Relaxed point defects in TaScW2C4 (Pmmn)

Each is one defect in a periodic cell, named by the atoms that it adds and removes. Nearby atoms may have rearranged, and its site needn't be the most stable one. Unless it was free, the lattice is the bulk crystal's, which may come from another functional.

Cu in place of one Sc atom (C64CuSc15Ta16W32), relaxed in r2SCAN:
128
Lattice="-6.1258 0 5.3157 0 0 10.6313 0 21.3767 21.2627" pbc="T T T"
C -0.787 0.068 1.239
Sc -0.764 1.322 3.091
C -0.765 2.681 4.875
Ta -2.293 1.327 5.755
C -0.763 0.037 6.574
C -3.803 0.068 6.555
W -0.764 3.955 6.627
C -5.358 2.696 7.493
C -2.294 2.698 7.492
C -2.294 5.348 7.516
Sc -3.826 1.322 8.407
Sc -0.767 1.317 8.41
W -5.358 3.94 9.281
W -2.293 3.942 9.28
W -2.296 6.751 9.281
C -3.826 2.681 10.191
C -0.766 2.684 10.185
C -3.827 5.346 10.166
C -0.764 5.348 10.166
C -0.764 8.007 10.188
Ta -5.358 1.327 11.068
Ta -2.298 1.327 11.07
C -3.827 0.037 11.889
W -3.827 3.955 11.943
W -0.766 3.953 11.942
W -3.827 6.734 11.943
W -0.764 6.734 11.943
C -0.764 10.646 11.886
C -5.358 2.694 12.803
C -2.297 2.698 12.808
C -5.358 5.348 12.832
C -2.297 5.348 12.832
C -5.358 7.991 12.808
C -2.295 7.991 12.807
Sc -3.823 1.317 13.726
Sc -3.827 9.361 13.722
Sc -0.764 9.361 13.722
W -5.358 3.942 14.594
W -2.298 3.942 14.596
W -5.358 6.752 14.597
W -2.295 6.751 14.597
C -2.295 10.729 14.694
C -3.824 2.684 15.501
C -3.827 5.348 15.481
C -0.764 5.346 15.482
C -3.827 8.007 15.503
C -0.764 8.007 15.503
Ta -3.827 12.037 15.512
Ta -0.764 12.037 15.512
Ta -5.358 1.345 16.379
Ta -5.358 9.339 16.383
Ta -2.295 9.339 16.383
C -2.295 13.368 16.391
C -3.827 10.646 17.201
C -0.764 10.646 17.201
W -3.825 3.953 17.258
W -3.827 6.734 17.258
W -0.764 6.734 17.259
W -0.763 14.626 17.296
C -5.358 5.345 18.147
C -5.358 7.99 18.123
C -2.296 7.991 18.123
Sc -5.358 12.014 18.172
Sc -2.295 12.014 18.172
Sc -3.827 9.361 19.038
Sc -0.764 9.361 19.038
C -3.826 13.383 19.088
C -0.763 13.383 19.087
C -0.762 16.025 19.063
W -5.358 6.751 19.912
C -5.358 10.729 20.009
C -2.295 10.729 20.009
W -5.358 14.642 19.95
W -2.294 14.638 19.952
W -2.286 17.414 19.954
C -3.827 8.007 20.819
Ta -3.827 12.037 20.827
Ta -0.764 12.037 20.828
Ta -0.747 20.015 20.873
Ta -5.358 9.339 21.698
Ta -2.295 9.339 21.698
C -5.358 13.369 21.707
C -2.295 13.368 21.707
C -5.358 16.026 21.725
C -2.292 16.027 21.727
C -2.29 18.689 21.713
C -3.827 10.646 22.517
W -3.827 14.626 22.611
W -0.763 14.625 22.613
W -3.824 17.437 22.614
W -0.755 17.439 22.622
Sc -5.358 12.014 23.488
Sc -2.295 12.014 23.488
Sc -2.259 20.043 23.492
C -3.827 13.383 24.403
C -0.765 13.383 24.404
C -3.828 16.025 24.378
C -0.764 16.023 24.374
C -3.825 18.675 24.413
C -0.743 18.66 24.402
C -5.358 10.729 25.325
W -5.358 14.639 25.267
W -2.296 14.638 25.267
W -5.358 17.415 25.263
W -2.304 17.414 25.269
C -2.283 21.329 25.317
Ta -0.746 20.011 26.103
Ta -3.843 20.015 26.189
C -5.358 13.368 27.022
C -5.358 16.03 27.044
C -2.298 16.027 27.043
C -2.3 18.69 27.029
C -5.358 18.701 27.07
W -3.827 14.625 27.929
W -3.834 17.439 27.938
W -0.766 17.437 27.93
Sc -2.331 20.043 28.808
Cu -5.358 20.478 28.787
C -3.826 16.022 29.69
C -3.847 18.661 29.718
C -0.765 18.675 29.729
W -5.358 17.426 30.575
C -5.358 21.348 30.647
C -2.307 21.329 30.633
Ta -3.844 20.011 31.418
C -5.358 18.689 32.329
Sc -5.358 20.045 34.124
C -5.358 21.328 35.972

Cu in place of one Ta atom (C64CuSc16Ta15W32), relaxed in r2SCAN:
128
Lattice="-6.1258 0 5.3157 0 0 10.6313 0 21.3767 21.2627" pbc="T T T"
C -0.795 -0.001 1.255
Sc -0.746 1.34 3.052
C -0.77 2.695 4.872
Cu -5.36 1.122 5.783
Ta -2.355 1.352 5.756
C -3.799 -0.001 6.57
C -0.763 0.047 6.569
W -0.767 3.957 6.629
C -5.36 2.745 7.458
C -2.305 2.703 7.489
C -2.296 5.359 7.515
Sc -3.849 1.34 8.368
Sc -0.741 1.332 8.456
W -5.36 3.944 9.289
W -2.306 3.952 9.271
W -2.298 6.758 9.278
C -3.824 2.695 10.187
C -0.748 2.707 10.212
C -3.831 5.357 10.163
C -0.765 5.356 10.163
C -0.767 8.012 10.185
Ta -5.36 1.354 11.074
Ta -2.239 1.352 11.072
C -3.831 0.047 11.885
W -3.827 3.957 11.945
W -0.759 3.96 11.935
W -3.829 6.737 11.943
W -0.765 6.74 11.941
C -0.766 10.649 11.885
C -5.36 2.7 12.823
C -2.289 2.703 12.804
C -5.36 5.354 12.831
C -2.298 5.359 12.831
C -5.36 7.995 12.806
C -2.297 7.996 12.807
Sc -3.829 9.364 13.721
Sc -0.766 9.365 13.721
Sc -3.853 1.332 13.772
W -5.36 3.947 14.603
W -2.289 3.952 14.586
W -5.36 6.756 14.595
W -2.296 6.758 14.594
C -2.297 10.732 14.692
C -3.847 2.707 15.528
C -3.83 5.356 15.478
C -0.764 5.357 15.479
C -3.827 8.012 15.5
C -0.766 8.011 15.503
Ta -3.829 12.036 15.511
Ta -0.766 12.037 15.511
Ta -5.36 9.34 16.381
Ta -2.298 9.34 16.381
C -2.297 13.368 16.39
C -3.828 10.649 17.2
C -0.766 10.649 17.2
W -3.835 3.96 17.25
W -3.829 6.74 17.256
W -0.765 6.737 17.259
W -0.766 14.624 17.297
C -5.36 5.364 18.143
C -5.36 7.997 18.124
C -2.297 7.996 18.123
Sc -5.36 12.015 18.171
Sc -2.297 12.015 18.171
Sc -3.829 9.365 19.036
Sc -0.765 9.364 19.036
C -3.828 13.384 19.086
C -0.766 13.384 19.086
C -0.767 16.025 19.063
W -5.36 6.757 19.911
C -5.36 10.732 20.008
C -2.297 10.732 20.008
W -5.36 14.641 19.951
W -2.297 14.64 19.951
W -2.299 17.42 19.952
C -3.829 8.011 20.818
Ta -3.829 12.037 20.827
Ta -0.766 12.036 20.827
Ta -0.769 20.019 20.829
Ta -5.36 9.34 21.697
Ta -2.297 9.34 21.697
C -5.36 13.369 21.705
C -2.297 13.368 21.706
C -5.36 16.025 21.726
C -2.296 16.026 21.728
C -2.307 18.69 21.709
C -3.829 10.649 22.516
W -3.828 14.624 22.612
W -0.766 14.624 22.613
W -3.829 17.433 22.611
W -0.767 17.433 22.615
Sc -5.36 12.015 23.487
Sc -2.297 12.015 23.487
Sc -2.303 20.056 23.49
C -3.829 13.384 24.401
C -0.766 13.384 24.402
C -3.828 16.025 24.378
C -0.765 16.028 24.378
C -3.827 18.67 24.392
C -0.767 18.677 24.406
C -5.36 10.732 25.323
W -5.36 14.639 25.267
W -2.298 14.64 25.267
W -5.36 17.415 25.265
W -2.295 17.42 25.268
C -2.3 21.339 25.326
Ta -3.825 20.019 26.144
Ta -0.766 20.048 26.144
C -5.36 13.368 27.022
C -5.36 16.027 27.043
C -2.298 16.026 27.043
C -5.36 18.684 27.021
C -2.288 18.69 27.025
W -3.829 14.624 27.929
W -3.828 17.433 27.93
W -0.765 17.433 27.927
Sc -5.36 20.051 28.797
Sc -2.291 20.056 28.806
C -3.829 16.028 29.694
C -3.828 18.677 29.721
C -0.768 18.67 29.708
W -5.36 17.421 30.582
C -5.36 21.345 30.629
C -2.294 21.339 30.642
Ta -3.828 20.048 31.46
C -5.36 18.697 32.341
Sc -5.36 20.059 34.114
C -5.36 21.275 35.962

Cu in place of one W atom (C64CuSc16Ta16W31), relaxed in r2SCAN:
128
Lattice="-6.1258 0 5.3157 0 0 10.6313 0 21.3767 21.2627" pbc="T T T"
C -0.764 0.036 1.257
Sc -0.762 1.317 3.095
C -0.762 2.677 4.872
Ta -2.294 1.352 5.752
C -3.827 0.035 6.573
C -0.763 0.032 6.571
W -0.763 3.951 6.627
C -5.358 2.693 7.494
C -2.297 2.695 7.493
C -2.294 5.342 7.516
Sc -3.828 1.318 8.411
Sc -0.764 1.328 8.408
W -5.358 3.932 9.283
W -2.296 3.934 9.281
W -2.295 6.751 9.281
C -3.828 2.677 10.188
C -0.764 2.68 10.189
C -3.827 5.342 10.167
C -0.764 5.342 10.167
C -0.764 8.009 10.188
Ta -5.358 1.336 11.065
Ta -2.296 1.352 11.067
C -3.827 0.032 11.886
W -3.827 3.952 11.942
W -0.764 3.952 11.943
W -3.827 6.735 11.943
W -0.764 6.735 11.943
C -0.763 10.651 11.887
C -5.358 2.695 12.806
C -2.294 2.695 12.808
C -5.358 5.343 12.832
C -2.296 5.342 12.832
C -5.358 7.994 12.807
C -2.295 7.993 12.808
Sc -3.826 1.328 13.723
Sc -3.826 9.364 13.722
Sc -0.762 9.368 13.724
W -5.358 3.936 14.596
W -2.295 3.934 14.597
W -5.358 6.752 14.597
W -2.295 6.751 14.597
C -2.291 10.736 14.694
C -3.827 2.68 15.504
C -3.826 5.342 15.483
C -0.764 5.342 15.483
C -3.826 8.009 15.504
C -0.763 8.01 15.503
Ta -3.827 12.042 15.512
Ta -0.764 12.061 15.511
Ta -5.358 1.356 16.389
Ta -5.358 9.345 16.383
Ta -2.295 9.346 16.383
C -2.293 13.369 16.39
C -3.827 10.651 17.203
C -0.764 10.654 17.2
W -3.826 3.952 17.259
W -3.826 6.735 17.259
W -0.763 6.735 17.258
W -0.752 14.628 17.313
C -5.358 5.342 18.148
C -5.358 7.993 18.124
C -2.296 7.993 18.124
Sc -5.358 12.036 18.176
Sc -2.297 12.019 18.173
Sc -3.828 9.368 19.039
Sc -0.765 9.364 19.038
C -3.832 13.418 19.089
C -0.762 13.378 19.088
C -0.746 16.02 19.077
W -5.358 6.751 19.913
W -2.282 14.643 19.942
W -2.28 17.427 19.93
C -5.358 10.744 20.009
C -2.299 10.736 20.009
W -5.358 14.773 19.954
C -3.827 8.01 20.819
Ta -0.764 12.042 20.828
Ta -3.827 12.061 20.827
Ta -0.762 20.037 20.834
Ta -5.358 9.349 21.697
Ta -2.295 9.346 21.698
C -5.358 13.399 21.698
C -2.297 13.369 21.705
C -2.313 16.044 21.717
C -2.3 18.685 21.704
C -5.358 15.965 21.835
C -3.826 10.654 22.515
W -3.839 14.628 22.629
W -0.781 14.629 22.606
W -3.836 17.439 22.641
W -0.784 17.443 22.606
Sc -5.358 12.018 23.486
Sc -2.294 12.019 23.489
Sc -2.304 20.07 23.48
C -0.858 15.957 24.32
C -3.829 13.378 24.404
C -0.758 13.418 24.405
C -3.845 16.02 24.392
C -3.827 18.679 24.402
C -0.808 18.65 24.378
W -2.31 17.427 25.246
C -5.358 10.732 25.325
W -5.358 14.633 25.279
W -2.308 14.643 25.258
W -5.358 17.419 25.272
C -2.294 21.327 25.325
Ta -3.828 20.038 26.15
Ta -0.764 19.993 26.142
C -5.358 13.368 27.028
C -2.278 16.043 27.032
C -5.358 16.05 27.043
C -5.358 18.691 27.035
C -2.291 18.685 27.02
W -3.81 14.629 27.922
W -3.807 17.444 27.922
W -0.754 17.439 27.956
Sc -5.358 20.026 28.812
Sc -2.286 20.07 28.796
C -3.732 15.957 29.635
C -3.783 18.65 29.694
C -0.764 18.679 29.718
Cu -5.358 17.61 30.567
C -5.358 21.315 30.641
C -2.296 21.327 30.641
Ta -3.827 19.994 31.458
C -5.358 18.672 32.388
Sc -5.358 20.065 34.131
C -5.358 21.333 35.96

Cu in place of one C atom (C63CuSc16Ta16W32), relaxed in r2SCAN:
128
Lattice="-6.1258 0 5.3157 0 0 10.6313 0 21.3767 21.2627" pbc="T T T"
C -0.76 0.052 1.255
Sc -0.764 1.332 3.091
C -0.765 2.687 4.872
Ta -2.295 1.352 5.751
C -3.83 0.052 6.571
C -0.763 0.061 6.572
W -0.763 3.958 6.629
C -5.358 2.702 7.493
C -2.295 2.704 7.493
C -2.294 5.345 7.519
Sc -3.826 1.332 8.407
Sc -0.763 1.333 8.409
W -5.358 3.941 9.283
W -2.294 3.942 9.283
W -2.294 6.748 9.283
C -3.825 2.687 10.188
C -0.763 2.687 10.189
C -3.827 5.345 10.17
C -0.763 5.345 10.169
C -0.764 8.003 10.189
Ta -5.358 1.353 11.064
Ta -2.295 1.352 11.066
C -3.827 0.061 11.887
W -3.827 3.958 11.945
W -0.764 3.958 11.945
W -3.827 6.733 11.945
W -0.764 6.733 11.945
C -0.76 10.638 11.886
C -5.358 2.705 12.807
C -2.295 2.704 12.808
C -5.358 5.345 12.834
C -2.296 5.345 12.835
C -5.358 7.986 12.807
C -2.295 7.987 12.808
Sc -3.828 1.333 13.725
Sc -3.828 9.358 13.725
Sc -0.764 9.358 13.722
W -5.358 3.942 14.598
W -2.296 3.942 14.599
W -5.358 6.749 14.598
W -2.296 6.748 14.599
C -2.299 10.717 14.695
C -3.827 2.687 15.505
C -3.827 5.345 15.485
C -0.764 5.345 15.485
C -3.827 8.003 15.505
C -0.765 8.003 15.504
Ta -3.843 12.037 15.522
Ta -0.769 12.022 15.506
Ta -5.358 1.357 16.384
Ta -5.358 9.333 16.384
Ta -2.296 9.339 16.382
C -2.268 13.336 16.386
C -3.831 10.639 17.202
C -0.763 10.63 17.203
W -3.826 3.958 17.261
W -3.826 6.733 17.261
W -0.764 6.733 17.26
W -0.752 14.621 17.284
C -5.358 7.988 18.124
C -2.295 7.987 18.124
C -5.358 5.345 18.151
Sc -5.358 12.018 18.165
Sc -2.289 11.994 18.176
Sc -3.826 9.359 19.038
Sc -0.763 9.358 19.04
C -0.747 16.034 19.035
C -3.812 13.367 19.107
C -0.762 13.358 19.067
W -5.358 6.749 19.914
C -5.358 10.717 20.002
C -2.292 10.717 20.011
W -5.358 14.639 19.951
W -2.286 14.64 19.964
W -2.286 17.427 19.964
C -3.825 8.003 20.819
Ta -3.822 12.022 20.821
Ta -0.748 12.035 20.837
Ta -0.748 20.032 20.838
Ta -5.358 9.338 21.694
Ta -2.295 9.339 21.697
C -2.323 13.335 21.703
C -5.358 13.362 21.688
C -5.358 16.034 21.713
C -2.322 18.732 21.703
C -2.326 16.034 21.751
C -3.828 10.63 22.518
W -3.839 14.622 22.599
W -3.838 17.446 22.599
W -0.885 14.55 22.655
W -0.885 17.517 22.655
Sc -5.358 11.996 23.479
Sc -2.302 11.993 23.492
Sc -2.302 20.074 23.492
C -3.83 13.359 24.383
C -0.78 13.368 24.421
C -3.844 16.034 24.35
C -0.801 16.034 24.395
C -3.829 18.709 24.383
C -0.779 18.7 24.422
W -5.36 14.58 25.172
W -5.359 17.487 25.172
C -5.358 10.719 25.324
W -2.304 14.64 25.279
W -2.304 17.427 25.279
C -2.299 21.35 25.327
Ta -0.769 20.045 26.138
Ta -3.843 20.031 26.153
C -5.358 13.428 27.025
C -5.358 18.64 27.026
C -2.268 18.732 27.018
Cu -5.357 16.034 27.102
C -2.264 16.034 27.068
W -0.752 17.446 27.915
W -3.705 14.55 27.972
W -3.705 17.517 27.972
Sc -5.358 20.05 28.797
Sc -2.289 20.073 28.808
C -3.788 16.034 29.712
C -3.812 18.7 29.738
C -0.761 18.709 29.699
W -5.358 17.428 30.583
C -5.358 21.35 30.634
C -2.292 21.351 30.642
Ta -3.822 20.045 31.453
C -5.358 18.705 32.32
Sc -5.358 20.071 34.11
C -5.358 21.348 35.956
